Relaxed crystal structures

Li2PdF6 (P42/mnm), relaxed in r2SCAN:
{"group": "P4_2/mnm", "cell": {"a": 4.615, "c": 9.009}, "sites": [["Pd", "2a", 0, 0, 0], ["Li", "4e", 0, 0, 0.3362], ["F", "4f", 0.2939, 0.2939, 0], ["F", "8j", 0.3064, 0.3064, 0.3397]]}

BePdF6 (C2), relaxed in r2SCAN:
{"group": "I2", "cell": {"a": 6.229, "b": 6.581, "c": 5.338, "beta": 88.11}, "sites": [["Pd", "2a", 0, 0, 0], ["Be", "2b", 0.5, 0.1579, 0], ["F", "4c", 0.307, 0.001, 0.0352], ["F", "4c", -0.0263, -0.2183, 0.2603], ["F", "4c", -0.0227, 0.198, 0.2432]]}
